Relaxed point defects in In2ZnSnP4 (I-4)

Each is one defect in a periodic cell, named by the atoms that it adds and removes. Nearby atoms may have rearranged, and its site needn't be the most stable one. Unless it was free, the lattice is the bulk crystal's, which may come from another functional.

One interstitial Sn atom (In12P24Sn7Zn6, charge +4), loosely relaxed in r2SCAN+rVV10:
49
Lattice="2.8826 -8.6478 -5.7461 2.8826 8.6478 -5.7461 8.6478 -2.8826 5.7461" pbc="T T T"
Zn 8.663 0.001 -8.586
In 5.755 -2.908 -8.327
P 4.327 1.298 -7.283
P 4.207 -4.467 -7.186
P 7.292 -1.31 -7.21
In 2.937 -8.371 -5.751
Sn 5.762 -5.744 -5.689
In 8.611 -2.889 -5.723
Sn 5.757 -0.03 -5.712
In 8.665 2.841 -5.715
P 12.895 -4.337 -4.356
P 10.226 -1.557 -4.278
P 4.368 4.302 -4.329
P 4.462 -7.231 -4.158
P 7.12 -4.253 -4.22
P 4.412 -1.543 -4.234
P 7.104 1.49 -4.233
In 8.557 -0.178 -3.007
In 2.976 0.083 -2.996
Zn 5.787 -2.879 -2.863
In 8.583 -5.774 -2.835
In 2.903 -5.739 -2.843
Zn 11.446 -2.844 -2.76
Zn 5.787 2.744 -2.779
P 7.046 4.306 -1.585
P 10.124 -9.946 -1.525
P 7.13 -7.315 -1.461
P 4.467 -4.278 -1.511
P 10.145 -4.293 -1.492
P 7.138 -1.551 -1.469
P 1.465 -1.507 -1.452
P 4.331 1.519 -1.453
P 10.025 1.502 -1.501
In 11.453 -0.282 -0.05
Sn 8.643 -8.632 0.008
In 11.501 -5.781 0.039
Sn 3.161 -2.863 0.015
Sn 8.637 -2.936 -0.023
In 5.767 -0.006 -0.002
Sn 8.338 2.862 -0.036
Sn 11.512 2.859 -0.009
P 10.009 -7.185 1.533
P 7.268 -4.373 1.504
P 9.914 -1.43 1.538
P 4.288 -1.334 1.577
P 7.214 1.363 1.554
Zn 8.638 -5.765 2.734
In 5.799 -2.874 2.886
Zn 8.634 0.031 2.863

One interstitial Sn atom (In12P24Sn7Zn6, charge +2), loosely relaxed in r2SCAN+rVV10:
49
Lattice="2.8826 -8.6478 -5.7461 2.8826 8.6478 -5.7461 8.6478 -2.8826 5.7461" pbc="T T T"
In 5.976 -2.688 -8.358
P 4.469 1.18 -7.411
P 4.268 -4.385 -7.194
P 7.459 -1.197 -7.105
In 3.089 2.635 -6.019
Sn 5.809 -5.789 -5.752
Sn 5.829 0.012 -5.662
Sn 11.497 0.01 -5.699
In 2.902 8.592 -5.709
In 8.67 -2.852 -5.625
P 4.44 -7.268 -4.283
P 4.354 4.265 -4.299
P 7.101 -4.264 -4.225
P 12.873 -4.346 -4.249
P 4.421 -1.495 -4.238
P 10.209 -1.489 -4.159
P 7.143 1.55 -4.201
Zn 5.835 -8.574 -2.914
In 2.963 -5.737 -2.935
Zn 11.533 -2.957 -2.888
Zn 5.744 -2.888 -2.86
Zn 5.694 2.882 -2.936
Zn 11.521 2.879 -2.875
In 8.639 -5.735 -2.839
In 2.903 -0.019 -2.844
In 8.63 -0.004 -2.844
P 6.963 4.392 -1.643
P 7.173 -7.28 -1.486
P 4.382 -4.237 -1.488
P 10.148 -4.224 -1.484
P 1.364 -1.53 -1.522
P 7.13 -1.541 -1.507
P 4.394 1.541 -1.529
P 10.134 1.53 -1.482
P 10.034 -10.117 -1.389
Sn 8.446 3.069 -0.219
In 5.771 -5.759 -0.006
In 11.487 -5.729 0.048
Sn 2.867 -2.871 -0.036
Sn 8.605 -2.903 -0.019
In 5.75 -0.01 -0.046
P 9.995 -7.155 1.527
P 7.282 -4.384 1.513
P 4.208 -1.35 1.456
P 10.026 -1.421 1.465
P 7.252 1.436 1.452
Sn 10.098 1.351 1.48
In 5.729 -2.848 2.782
Zn 8.465 -0.156 3.049

One interstitial Sn atom (In12P24Sn7Zn6, charge +3, atomic moments summing to 0.6 μB), loosely relaxed in r2SCAN+rVV10:
49
Lattice="2.8826 -8.6478 -5.7461 2.8826 8.6478 -5.7461 8.6478 -2.8826 5.7461" pbc="T T T"
Zn 8.662 -0.006 -8.601
In 5.776 2.899 -8.589
In 5.75 -2.898 -8.346
P 4.303 1.29 -7.293
P 4.213 -4.463 -7.183
P 7.301 -1.319 -7.21
In 2.923 -8.407 -5.745
Sn 5.772 -5.754 -5.699
In 8.627 -2.89 -5.722
Sn 5.761 -0.022 -5.733
Sn 11.521 0.008 -5.733
In 8.66 2.838 -5.72
P 12.852 -4.291 -4.285
P 10.198 -1.533 -4.26
P 4.403 4.259 -4.28
P 4.455 -7.234 -4.17
P 7.125 -4.259 -4.226
P 4.422 -1.529 -4.247
P 7.086 1.499 -4.241
In 8.543 -0.133 -2.979
In 2.977 0.072 -2.967
Zn 5.784 -2.883 -2.877
In 8.593 -5.772 -2.832
Zn 11.445 -2.865 -2.805
Zn 5.769 2.789 -2.812
P 7.064 4.287 -1.565
P 10.125 -9.953 -1.52
P 7.131 -7.32 -1.467
P 4.462 -4.282 -1.518
P 10.136 -4.276 -1.485
P 7.125 -1.557 -1.475
P 1.481 -1.493 -1.49
P 4.358 1.528 -1.458
P 10.026 1.478 -1.528
In 11.504 -5.772 0.035
Sn 3.13 -2.884 0.009
Sn 8.63 -2.924 -0.011
In 11.475 -0.249 -0.046
In 5.762 -0.014 0.002
Sn 8.373 2.864 -0.024
Sn 11.51 2.871 0.017
P 10.011 -7.18 1.523
P 7.269 -4.382 1.504
P 9.935 -1.423 1.534
P 4.283 -1.356 1.567
P 7.221 1.361 1.553
Zn 8.645 -5.769 2.758
In 5.795 -2.887 2.894
Zn 8.642 0.025 2.863

One interstitial Sn atom (In12P24Sn7Zn6, charge +1, atomic moments summing to 0.6 μB), relaxed in r2SCAN+rVV10:
49
Lattice="2.8826 -8.6478 -5.7461 2.8826 8.6478 -5.7461 8.6478 -2.8826 5.7461" pbc="T T T"
In 5.984 -2.719 -8.349
P 4.507 1.115 -7.413
P 4.284 -4.391 -7.196
P 7.447 -1.206 -7.073
In 3.097 2.578 -6.073
Sn 5.799 -5.788 -5.732
In 2.875 -2.884 -5.678
Sn 11.521 -0.013 -5.695
In 8.65 2.873 -5.723
In 2.893 8.58 -5.704
In 8.632 -2.829 -5.561
Sn 5.831 0.01 -5.633
P 4.318 4.265 -4.36
P 4.439 -7.286 -4.266
P 12.881 -4.391 -4.274
P 7.099 -4.284 -4.181
P 4.418 -1.491 -4.209
P 7.143 1.542 -4.155
P 10.236 -1.505 -4.138
Zn 5.643 2.911 -2.963
Zn 5.831 -8.594 -2.887
In 2.963 -5.756 -2.912
Zn 11.556 -3.015 -2.887
In 8.665 -5.764 -2.826
Zn 5.749 -2.883 -2.839
In 2.882 0.007 -2.849
In 8.668 -0.01 -2.805
Zn 11.522 2.864 -2.85
P 6.767 4.554 -1.72
P 7.177 -7.292 -1.461
P 10.163 -4.258 -1.455
P 4.393 -4.248 -1.476
P 7.152 -1.556 -1.485
P 1.373 -1.527 -1.522
P 4.385 1.553 -1.528
P 10.076 -10.093 -1.421
P 10.197 1.487 -1.443
Sn 8.358 3.162 -0.398
In 5.773 0.015 -0.054
Sn 2.871 -2.874 -0.035
Sn 8.621 -2.93 0.017
Sn 10.088 1.461 1.324
P 10.03 -1.404 1.445
P 4.212 -1.321 1.43
P 7.271 1.473 1.416
P 9.999 -7.167 1.548
P 7.261 -4.392 1.554
In 5.698 -2.819 2.797
Zn 8.511 -0.105 3.001

One interstitial In atom (In13P24Sn6Zn6, charge +3), loosely relaxed in r2SCAN+rVV10:
49
Lattice="2.8826 -8.6478 -5.7461 2.8826 8.6478 -5.7461 8.6478 -2.8826 5.7461" pbc="T T T"
In 5.771 -2.834 -8.593
P 4.304 1.359 -7.282
P 4.305 -4.387 -7.244
P 7.266 -1.313 -7.242
In 8.64 -2.833 -5.77
Sn 5.757 0.004 -5.761
In 8.638 2.862 -5.76
In 2.924 -8.585 -5.726
Sn 5.773 -5.729 -5.73
In 2.91 -2.919 -5.723
In 3.126 2.888 -5.708
P 7.158 -4.234 -4.255
P 4.421 -1.487 -4.252
P 10.222 -1.51 -4.283
P 7.066 1.536 -4.266
P 4.46 -7.237 -4.239
P 12.939 -4.163 -4.188
P 4.456 4.334 -4.177
In 8.658 0.018 -3.109
Zn 5.757 -8.632 -2.867
In 2.944 -5.752 -2.872
Zn 5.722 -2.923 -2.939
Zn 11.521 -2.839 -2.852
Zn 5.792 2.91 -2.862
In 8.553 -5.711 -2.777
In 2.969 -0.085 -2.76
P 10.163 -9.998 -1.495
P 7.143 -7.322 -1.482
P 10.217 -4.286 -1.521
P 4.414 -4.211 -1.48
P 1.367 -1.535 -1.457
P 4.376 1.596 -1.522
P 7.128 4.31 -1.533
P 7.192 -1.547 -1.442
P 10.126 1.561 -1.437
Sn 8.688 -8.632 -0.007
Sn 8.679 -3.125 0.039
Sn 2.908 -2.875 0.01
In 5.577 0.044 0.036
In 8.671 0.002 -0.031
Sn 8.651 3.151 0.024
P 10.034 -7.169 1.517
P 10.043 -1.459 1.516
P 7.302 1.486 1.502
P 7.252 -4.463 1.564
P 4.218 -1.391 1.55
Zn 8.751 -5.754 2.836
In 5.795 -2.851 2.873
Zn 8.678 0.008 2.982

One interstitial In atom (In13P24Sn6Zn6, charge +1), relaxed in r2SCAN+rVV10:
49
Lattice="2.8826 -8.6478 -5.7461 2.8826 8.6478 -5.7461 8.6478 -2.8826 5.7461" pbc="T T T"
In 5.982 -2.688 -8.352
P 4.475 1.158 -7.41
P 4.28 -4.39 -7.207
P 7.474 -1.197 -7.077
In 3.062 2.638 -6.04
Sn 5.804 -5.779 -5.756
In 2.864 -2.869 -5.705
Sn 5.833 0.012 -5.663
Sn 11.509 0.001 -5.695
In 2.892 8.583 -5.695
In 8.675 -2.853 -5.614
P 4.447 -7.27 -4.28
P 4.322 4.272 -4.31
P 12.902 -4.378 -4.227
P 7.103 -4.268 -4.214
P 4.419 -1.492 -4.232
P 7.134 1.55 -4.188
P 10.221 -1.495 -4.147
Zn 5.665 2.903 -2.957
Zn 5.834 -8.58 -2.899
In 8.65 -5.756 -2.855
In 2.959 -5.748 -2.928
Zn 11.55 -2.986 -2.893
Zn 5.746 -2.884 -2.857
In 2.875 -0.01 -2.863
Zn 11.501 2.862 -2.854
In 8.64 0.001 -2.834
P 6.911 4.423 -1.67
P 7.177 -7.279 -1.475
P 4.38 -4.236 -1.486
P 10.15 -4.244 -1.484
P 1.363 -1.534 -1.517
P 7.139 -1.548 -1.501
P 4.382 1.542 -1.543
P 10.126 1.523 -1.457
P 10.059 -10.105 -1.399
Sn 8.433 3.095 -0.233
In 5.758 0.009 -0.056
In 5.766 -5.761 0.005
Sn 2.861 -2.876 -0.021
Sn 8.62 -2.915 -0.006
P 10.021 -1.406 1.45
P 4.213 -1.335 1.445
P 7.263 1.428 1.445
In 10.113 1.395 1.444
P 9.997 -7.152 1.534
P 7.274 -4.386 1.527
In 5.718 -2.836 2.795
Zn 8.483 -0.132 3.002

One interstitial In atom (In13P24Sn6Zn6, charge +2, atomic moments summing to 0.6 μB), relaxed in r2SCAN+rVV10:
49
Lattice="2.8826 -8.6478 -5.7461 2.8826 8.6478 -5.7461 8.6478 -2.8826 5.7461" pbc="T T T"
In 5.774 -2.841 -8.596
P 4.304 1.359 -7.27
P 4.302 -4.388 -7.241
P 7.272 -1.319 -7.24
In 8.639 -2.844 -5.76
Sn 5.758 -0.005 -5.757
In 8.638 2.874 -5.751
In 2.928 -8.599 -5.729
Sn 5.784 -5.735 -5.739
In 2.904 -2.903 -5.738
In 3.099 2.887 -5.703
P 4.418 -1.496 -4.252
P 10.222 -1.506 -4.285
P 7.068 1.535 -4.27
P 4.459 -7.235 -4.243
P 7.132 -4.225 -4.248
P 12.937 -4.167 -4.187
P 4.46 4.317 -4.17
In 8.66 0.022 -3.09
Zn 5.759 -8.627 -2.862
In 2.934 -5.755 -2.875
Zn 5.719 -2.913 -2.923
In 8.557 -5.702 -2.803
Zn 11.52 -2.84 -2.845
In 2.961 -0.087 -2.774
Zn 5.795 2.896 -2.845
P 10.17 -9.996 -1.492
P 7.141 -7.306 -1.477
P 10.194 -4.271 -1.521
P 4.402 -4.218 -1.483
P 7.158 -1.557 -1.496
P 1.383 -1.545 -1.45
P 4.384 1.573 -1.51
P 10.169 1.582 -1.482
P 7.135 4.303 -1.521
Sn 8.686 -8.628 -0.01
Sn 8.674 -3.075 0.029
Sn 2.906 -2.885 0.022
In 5.604 0.027 0.03
In 8.674 0.008 -0.037
Sn 8.659 3.115 0.028
P 10.036 -7.159 1.51
P 10.075 -1.461 1.546
P 7.273 1.485 1.533
P 7.265 -4.442 1.555
P 4.219 -1.39 1.55
Zn 8.744 -5.741 2.837
In 5.796 -2.852 2.877
Zn 8.679 0.012 2.964

P in place of one Zn atom (In12P25Sn6Zn5, charge +3), relaxed in r2SCAN+rVV10:
48
Lattice="2.8826 -8.6478 -5.7461 2.8826 8.6478 -5.7461 8.6478 -2.8826 5.7461" pbc="T T T"
In 5.698 -2.852 -8.532
P 4.216 -4.438 -7.262
P 4.271 1.365 -7.296
P 7.248 -1.292 -7.249
Sn 5.754 -5.685 -5.754
Sn 5.677 0.005 -5.755
In 8.554 -2.852 -5.736
In 2.881 2.783 -5.735
P 4.448 -7.267 -4.305
P 12.873 -4.266 -4.281
P 4.413 -1.535 -4.259
P 10.155 -1.505 -4.28
P 7.122 -4.271 -4.229
P 7.063 1.579 -4.156
P 4.484 4.207 -4.158
Zn 5.759 -8.61 -2.882
In 2.916 -5.765 -2.924
Zn 5.775 -2.877 -2.88
Zn 11.507 -2.893 -2.892
In 2.878 -0.051 -2.937
P 5.77 2.889 -2.873
In 8.618 -5.77 -2.827
In 8.706 -0.029 -2.782
P 4.463 1.597 -1.586
P 7.076 4.186 -1.578
P 10.104 -10.031 -1.491
P 7.105 -7.301 -1.461
P 4.402 -4.247 -1.525
P 10.151 -4.242 -1.511
P 7.159 -1.555 -1.502
P 1.414 -1.546 -1.463
P 10.215 1.534 -1.457
Sn 8.641 -8.642 0
In 11.495 -5.781 -0.007
In 5.801 -5.687 0
Sn 2.98 -2.876 -0.019
Sn 8.667 -2.909 -0.006
In 5.854 -0.011 -0.003
Sn 8.65 2.804 0.024
P 9.998 -7.162 1.505
P 7.328 -4.389 1.529
P 9.984 -1.406 1.525
P 4.234 -1.324 1.481
P 7.268 1.385 1.539
In 5.782 -2.844 2.774
Zn 8.697 -5.77 2.885
Zn 8.606 -0.046 2.875
In 8.651 -2.881 5.728

P in place of one Zn atom (In12P25Sn6Zn5, charge +1), loosely relaxed in r2SCAN+rVV10:
48
Lattice="2.8826 -8.6478 -5.7461 2.8826 8.6478 -5.7461 8.6478 -2.8826 5.7461" pbc="T T T"
In 5.711 -2.803 -8.672
P 4.314 -4.428 -7.26
P 7.238 -1.311 -7.252
P 4.264 1.376 -7.244
In 8.566 -2.913 -5.789
Sn 11.501 0.003 -5.761
In 2.93 2.978 -5.756
Sn 5.81 -5.754 -5.745
In 2.913 -2.928 -5.738
Sn 5.725 0.007 -5.728
In 8.598 2.957 -5.714
P 4.418 -7.265 -4.292
P 12.824 -4.215 -4.298
P 10.173 -1.565 -4.309
P 4.393 4.483 -4.337
P 7.129 -4.278 -4.214
P 4.435 -1.528 -4.233
P 7.146 1.455 -4.112
In 2.932 0.053 -2.953
Zn 5.753 -8.615 -2.872
In 2.896 -5.77 -2.895
Zn 11.513 -2.877 -2.863
In 8.583 5.71 -2.926
In 8.641 -5.772 -2.821
Zn 5.777 -2.898 -2.835
In 8.725 -0.095 -2.83
P 5.734 2.721 -2.824
P 1.365 -1.405 -1.618
P 10.068 -10.019 -1.539
P 7.083 -7.267 -1.457
P 10.186 -4.263 -1.482
P 4.333 -4.204 -1.493
P 7.195 -1.581 -1.468
P 10.16 1.544 -1.538
P 7.064 4.069 -1.548
P 4.514 1.399 -1.387
Sn 2.824 -2.737 -0.101
Sn 8.721 -2.898 0.023
Sn 8.652 2.811 0.013
In 5.888 -0.119 0.137
P 9.993 -7.167 1.491
P 7.305 -4.37 1.498
P 4.198 -1.384 1.521
P 10.05 -1.316 1.474
P 7.321 1.378 1.576
Zn 8.664 -5.75 2.843
Zn 8.67 -0.039 2.911
In 8.616 -2.855 5.7

P in place of one In atom (In11P25Sn6Zn6, charge +2), loosely relaxed in r2SCAN+rVV10:
48
Lattice="2.8826 -8.6478 -5.7461 2.8826 8.6478 -5.7461 8.6478 -2.8826 5.7461" pbc="T T T"
In 5.766 -2.891 -8.615
Zn 8.664 0.013 -8.552
P 4.425 1.524 -7.421
P 4.258 -4.42 -7.245
P 7.279 -1.37 -7.249
In 8.665 -2.9 -5.755
Sn 5.832 0.04 -5.788
In 8.634 2.819 -5.776
Sn 5.691 5.741 -5.776
Sn 5.75 -5.706 -5.706
In 2.949 -2.888 -5.718
In 14.359 -2.868 -5.703
Sn 11.578 -0.076 -5.711
P 4.419 -1.419 -4.278
P 7.151 -4.264 -4.223
P 12.879 -4.296 -4.239
P 10.161 -1.513 -4.23
P 7.093 1.519 -4.225
P 4.398 4.248 -4.243
P 4.255 -7.095 -4.06
Zn 5.734 -2.893 -2.96
P 2.889 -5.76 -2.861
In 8.725 -5.745 -2.868
Zn 11.569 -2.864 -2.912
In 2.866 0.029 -2.879
In 8.584 -0.045 -2.875
In 8.646 5.742 -2.885
Zn 5.724 2.879 -2.831
Zn 11.524 2.866 -2.824
P 4.23 -4.383 -1.677
P 10.178 -10.009 -1.529
P 7.244 -7.294 -1.47
P 10.216 -4.216 -1.459
P 7.073 -1.582 -1.493
P 1.355 -1.483 -1.486
P 10.099 1.507 -1.534
P 7.144 4.225 -1.509
P 4.326 1.528 -1.445
Sn 8.647 -2.882 -0.019
In 5.75 -0.003 0.011
In 11.534 0.057 -0.05
Sn 8.636 2.872 -0.015
P 7.299 -4.417 1.45
P 10.03 -1.375 1.442
P 4.199 -1.404 1.472
P 7.302 1.374 1.488
P 10.187 -7.307 1.677
Zn 8.676 0.001 2.831

P in place of one In atom (In11P25Sn6Zn6, charge +1, atomic moments summing to 0.5 μB), loosely relaxed in r2SCAN+rVV10:
48
Lattice="2.8826 -8.6478 -5.7461 2.8826 8.6478 -5.7461 8.6478 -2.8826 5.7461" pbc="T T T"
In 5.744 0.029 -11.436
In 5.763 -2.899 -8.604
Zn 8.683 -0.017 -8.578
P 4.428 1.481 -7.364
P 4.257 -4.424 -7.228
P 7.281 -1.372 -7.245
Sn 5.81 0.017 -5.769
In 8.62 2.836 -5.786
Sn 5.706 5.735 -5.787
Sn 5.751 -5.744 -5.699
In 2.904 -2.88 -5.725
In 8.668 -2.895 -5.745
Sn 11.57 -0.009 -5.709
P 4.411 -1.456 -4.262
P 7.142 -4.267 -4.228
P 12.887 -4.286 -4.233
P 10.181 -1.498 -4.238
P 7.107 1.506 -4.229
P 4.404 4.252 -4.243
P 4.354 -7.185 -4.087
P 2.879 -5.773 -2.908
In 8.705 -5.745 -2.867
Zn 5.718 -2.92 -2.93
Zn 11.587 -2.84 -2.896
In 2.871 0.019 -2.878
In 8.608 -0.038 -2.87
Zn 11.499 2.902 -2.853
In 8.647 5.755 -2.88
Zn 5.741 2.876 -2.847
P 4.227 -4.387 -1.653
P 10.164 -9.999 -1.5
P 7.208 -7.293 -1.491
P 10.207 -4.199 -1.486
P 7.085 -1.579 -1.504
P 1.352 -1.487 -1.49
P 4.344 1.531 -1.465
P 10.117 1.517 -1.521
P 7.15 4.224 -1.503
Sn 8.647 -2.882 -0.018
In 5.756 -0.005 0.003
In 11.551 0.03 -0.048
Sn 8.645 2.873 -0.003
P 7.274 -4.396 1.45
P 4.216 -1.417 1.465
P 10.024 -1.375 1.455
P 7.301 1.372 1.496
P 10.078 -7.178 1.616
Zn 8.669 -0.007 2.854

Zn in place of one P atom (In12P23Sn6Zn7, charge +1), relaxed in r2SCAN+rVV10:
48
Lattice="2.8826 -8.6478 -5.7461 2.8826 8.6478 -5.7461 8.6478 -2.8826 5.7461" pbc="T T T"
In 5.74 -2.939 -8.637
In 5.583 2.844 -8.582
Zn 8.828 -0.254 -8.398
P 7.192 -1.364 -7.25
P 4.326 -4.453 -7.194
P 4.186 1.293 -7.211
In 2.954 -2.865 -5.77
In 8.717 -2.832 -5.778
Sn 5.714 5.748 -5.812
Sn 5.926 -5.738 -5.675
Sn 5.746 0.015 -5.71
In 14.214 -2.942 -5.616
Zn 4.514 -7.37 -4.302
P 7.227 -4.146 -4.255
P 10.211 -1.449 -4.274
P 7.146 1.505 -4.266
P 4.412 4.263 -4.282
P 12.755 -4.375 -4.198
P 4.4 -1.476 -4.208
In 8.681 -5.72 -2.919
Zn 5.781 -2.874 -2.894
Zn 11.465 -2.903 -2.883
In 8.646 -0.012 -2.884
Zn 5.805 2.912 -2.939
In 2.894 0.063 -2.842
P 7.147 -7.25 -1.556
P 4.352 -4.273 -1.596
P 10.157 -9.974 -1.481
P 10.146 -4.247 -1.476
P 7.148 -1.537 -1.499
P 1.348 -1.438 -1.461
P 10.141 1.533 -1.52
P 4.46 1.591 -1.546
P 7.153 4.261 -1.54
Sn 8.658 -8.591 -0.018
In 5.736 -5.754 -0.04
Sn 8.658 -2.874 -0.003
In 5.782 0.036 -0.047
In 11.486 0.011 0.01
Sn 8.592 2.839 -0.037
P 4.207 -1.371 1.413
P 10.02 -7.097 1.477
P 7.279 -4.373 1.461
P 9.988 -1.374 1.513
P 7.284 1.356 1.514
Zn 8.628 -5.706 2.903
In 5.785 -2.858 2.863
Zn 8.68 0.019 2.909

Zn in place of one P atom (In12P23Sn6Zn7, charge +3), loosely relaxed in r2SCAN+rVV10:
48
Lattice="2.8826 -8.6478 -5.7461 2.8826 8.6478 -5.7461 8.6478 -2.8826 5.7461" pbc="T T T"
In 5.771 -2.945 -8.603
In 5.538 3.087 -8.392
Zn 8.856 -0.24 -8.295
P 4.248 1.307 -7.251
P 4.244 -4.437 -7.235
P 7.204 -1.381 -7.223
Sn 5.664 -5.805 -5.688
In 8.601 -2.911 -5.717
Sn 5.78 0.023 -5.715
Sn 11.498 0.03 -5.692
In 8.64 2.87 -5.701
Sn 5.771 5.65 -5.7
P 4.425 -1.505 -4.27
P 7.063 -4.308 -4.228
P 12.862 -4.299 -4.177
P 10.161 -1.506 -4.25
P 7.132 1.499 -4.216
P 4.397 4.208 -4.222
In 2.955 0.062 -2.985
In 8.659 -5.746 -2.899
Zn 5.779 -2.857 -2.903
Zn 11.486 -2.878 -2.887
In 8.681 0.013 -2.867
Zn 5.809 2.894 -2.869
In 8.657 5.788 -2.824
P 10.129 -9.896 -1.514
P 7.171 -7.242 -1.479
P 4.436 -4.23 -1.506
P 10.136 -4.228 -1.517
P 7.167 -1.535 -1.536
P 4.377 1.567 -1.495
P 10.175 1.566 -1.499
P 7.135 4.271 -1.494
P 1.498 -1.446 -1.419
In 11.551 -5.725 -0.052
In 5.876 0.057 -0.085
In 11.26 5.654 -0.118
Sn 8.651 -2.872 -0.027
In 11.501 -0.007 -0.007
Sn 8.642 2.891 -0.019
Zn 2.584 0.209 0.264
P 4.195 -1.297 1.417
P 10.008 -7.069 1.483
P 7.275 -4.321 1.496
P 9.979 -1.378 1.489
P 7.305 1.409 1.495
Zn 8.673 0.036 2.834
Zn 8.614 -5.687 2.888

Zn in place of one P atom (In12P23Sn6Zn7, charge -1), loosely relaxed in r2SCAN+rVV10:
48
Lattice="2.8826 -8.6478 -5.7461 2.8826 8.6478 -5.7461 8.6478 -2.8826 5.7461" pbc="T T T"
In 5.701 -2.866 -8.678
In 5.941 2.706 -8.467
Zn 8.737 -0.06 -8.287
P 4.303 -4.414 -7.255
P 7.189 -1.374 -7.216
P 4.197 1.348 -7.196
Sn 5.811 -5.838 -5.752
In 2.912 -2.932 -5.729
In 8.668 -2.865 -5.741
Sn 5.711 0.008 -5.718
Zn 4.456 -7.404 -4.285
P 12.802 -4.279 -4.308
P 7.153 -4.231 -4.285
P 7.143 1.502 -4.283
P 4.394 4.311 -4.286
P 4.4 -1.504 -4.221
P 10.193 -1.483 -4.247
Zn 5.796 2.923 -2.97
In 8.648 -5.736 -2.914
Zn 5.778 -2.906 -2.887
Zn 11.516 -2.909 -2.864
In 2.874 0.019 -2.869
In 8.632 -0.011 -2.882
P 1.333 -1.555 -1.6
P 4.447 1.579 -1.619
P 7.128 4.285 -1.563
P 10.132 -10.002 -1.534
P 10.153 -4.269 -1.474
P 7.137 -1.541 -1.494
P 10.12 1.537 -1.525
P 7.227 -7.243 -1.418
P 4.384 -4.174 -1.442
In 5.731 0.046 -0.061
Sn 8.74 -8.652 0.045
In 5.777 -5.712 0.009
Sn 8.659 -2.88 0
Sn 2.82 -2.815 -0.046
In 11.485 0.025 0.009
Sn 8.59 2.889 -0.047
In 11.537 5.735 -0.016
P 7.297 -4.351 1.52
P 9.974 -1.363 1.513
P 4.098 -1.222 1.471
P 7.262 1.377 1.469
P 10.135 -7.249 1.579
Zn 8.665 -5.839 2.81
In 5.715 -2.786 2.824
Zn 8.632 0.036 2.891

Zn in place of one P atom (In12P23Sn6Zn7, charge -3), loosely relaxed in r2SCAN+rVV10:
48
Lattice="2.8826 -8.6478 -5.7461 2.8826 8.6478 -5.7461 8.6478 -2.8826 5.7461" pbc="T T T"
In 5.724 -2.826 -8.651
Zn 8.746 -0.161 -8.556
P 4.281 -4.37 -7.277
P 7.283 -1.409 -7.207
P 4.228 1.392 -7.23
In 2.888 -2.89 -5.754
Sn 5.767 0.021 -5.792
In 3.001 -8.511 -5.658
Sn 5.644 -5.877 -5.667
In 8.658 -2.899 -5.687
P 7.125 -4.279 -4.264
P 12.856 -4.231 -4.312
P 4.427 -1.478 -4.268
P 10.213 -1.47 -4.25
P 7.138 1.518 -4.283
P 4.397 4.306 -4.26
Zn 4.528 -7.39 -4.023
In 2.939 -5.811 -2.99
In 8.58 -5.793 -2.876
Zn 5.771 -2.908 -2.889
Zn 11.533 -2.89 -2.863
In 2.893 0.005 -2.865
In 8.655 0.009 -2.896
Zn 5.777 2.9 -2.912
P 4.39 1.583 -1.551
P 10.14 -10.003 -1.517
P 7.144 -7.365 -1.486
P 4.329 -4.204 -1.511
P 10.121 -4.249 -1.512
P 1.349 -1.507 -1.527
P 7.138 -1.513 -1.514
P 10.122 1.549 -1.489
P 7.15 4.255 -1.516
In 5.747 -5.758 -0.097
Sn 8.726 -8.594 0.021
Sn 8.644 -2.873 -0.016
Sn 2.869 -2.839 -0.031
In 5.698 0.022 -0.035
In 11.507 0.003 0.02
Sn 8.603 2.89 0.021
P 7.294 -4.413 1.441
P 4.29 -1.443 1.5
P 9.965 -1.374 1.519
P 7.242 1.365 1.485
P 10.017 -7.082 1.56
Zn 8.633 -5.746 2.87
In 5.819 -2.904 2.852
Zn 8.616 0.042 2.903

Zn in place of one P atom (In12P23Sn6Zn7, charge +2, atomic moments summing to 0.6 μB), relaxed in r2SCAN+rVV10:
48
Lattice="2.8826 -8.6478 -5.7461 2.8826 8.6478 -5.7461 8.6478 -2.8826 5.7461" pbc="T T T"
In 5.757 -2.923 -8.649
In 5.599 2.943 -8.51
Zn 8.858 -0.253 -8.345
P 4.284 -4.433 -7.234
P 7.195 -1.368 -7.239
P 4.216 1.303 -7.235
Sn 5.891 -5.696 -5.775
In 2.93 -2.852 -5.777
In 8.69 -2.86 -5.765
Sn 5.729 5.757 -5.764
Sn 5.751 0.02 -5.711
In 8.62 2.894 -5.745
Zn 4.514 -7.409 -4.258
P 10.186 -1.469 -4.259
P 4.409 4.251 -4.271
P 12.799 -4.332 -4.206
P 7.168 -4.2 -4.237
P 4.405 -1.486 -4.232
P 7.127 1.505 -4.243
In 8.681 -5.739 -2.91
Zn 5.772 -2.86 -2.888
Zn 11.478 -2.89 -2.886
In 2.892 0.041 -2.884
In 8.642 -0.006 -2.875
Zn 5.791 2.912 -2.911
P 10.151 -9.95 -1.5
P 7.156 -7.24 -1.514
P 4.381 -4.237 -1.54
P 10.145 -4.237 -1.498
P 1.388 -1.481 -1.49
P 7.147 -1.536 -1.502
P 4.43 1.549 -1.535
P 10.148 1.535 -1.523
P 7.149 4.256 -1.528
Sn 8.646 -8.615 0.009
Sn 8.653 -2.878 -0.012
In 5.798 0.025 -0.034
In 11.494 0.01 -0.004
Sn 8.615 2.853 -0.038
In 11.329 5.647 -0.032
P 4.213 -1.348 1.442
P 10.022 -7.102 1.472
P 7.287 -4.366 1.477
P 9.993 -1.38 1.495
P 7.296 1.374 1.501
Zn 8.625 -5.721 2.893
In 5.776 -2.864 2.868
Zn 8.674 0.012 2.868
